Relaxed surfaces of BeCdSi2P4 (I-4)

Miller indices refer to the conventional cell with roughly a = 5.4 Å, c = 10.5 Å. A slab's termination, or an adsorbate's site, needn't be the most stable one. Unless it was free, the lattice is the bulk crystal's, which may come from another functional.

A (110) slab (5 Be, 5 Cd, 20 P and 10 Si atoms), relaxed in r2SCAN with the first 16 atoms held:
40
Lattice="6.4612 0 0 -1.9971 6.1448 0 0 0 31.6576" pbc="T T F"
Si 3.231 0 13.044
P 5.403 0.573 13.014
Cd -0.999 3.072 13.044
P 1.36 3.901 13.075
P 2.099 0.86 14.785
Si 0 0 14.943
Be 2.232 3.072 14.943
P 4.295 3.883 15.101
Cd 3.231 0 16.842
Si -0.999 3.072 16.842
P 1.174 3.646 16.811
P 5.589 0.829 16.872
P 4.331 3.932 18.583
Be 0 0 18.741
Si 2.232 3.072 18.741
P 2.063 0.81 18.899
P 2.04 0.901 6.811
P 4.46 3.827 7.314
Be 2.439 2.821 7.752
Si -1.609 6.036 7.771
Cd 3.119 0.041 9.017
Si -0.991 3.055 9.174
P 5.513 0.8 9.32
P 1.184 3.671 9.264
P 4.362 3.912 10.961
Si 2.256 3.077 11.17
Be 4.456 6.126 11.176
P 2.084 0.804 11.255
Si 3.242 0.004 20.629
P 5.416 0.57 20.587
Cd 5.448 3.071 20.663
P 1.362 3.902 20.679
P 2.1 0.873 22.371
Si 0.012 0 22.525
Be 2.202 3.07 22.589
P 4.29 3.883 22.803
Si -0.566 2.927 23.969
Cd 1.425 5.963 24.182
P 5.718 0.796 24.467
P 1.358 3.544 24.613
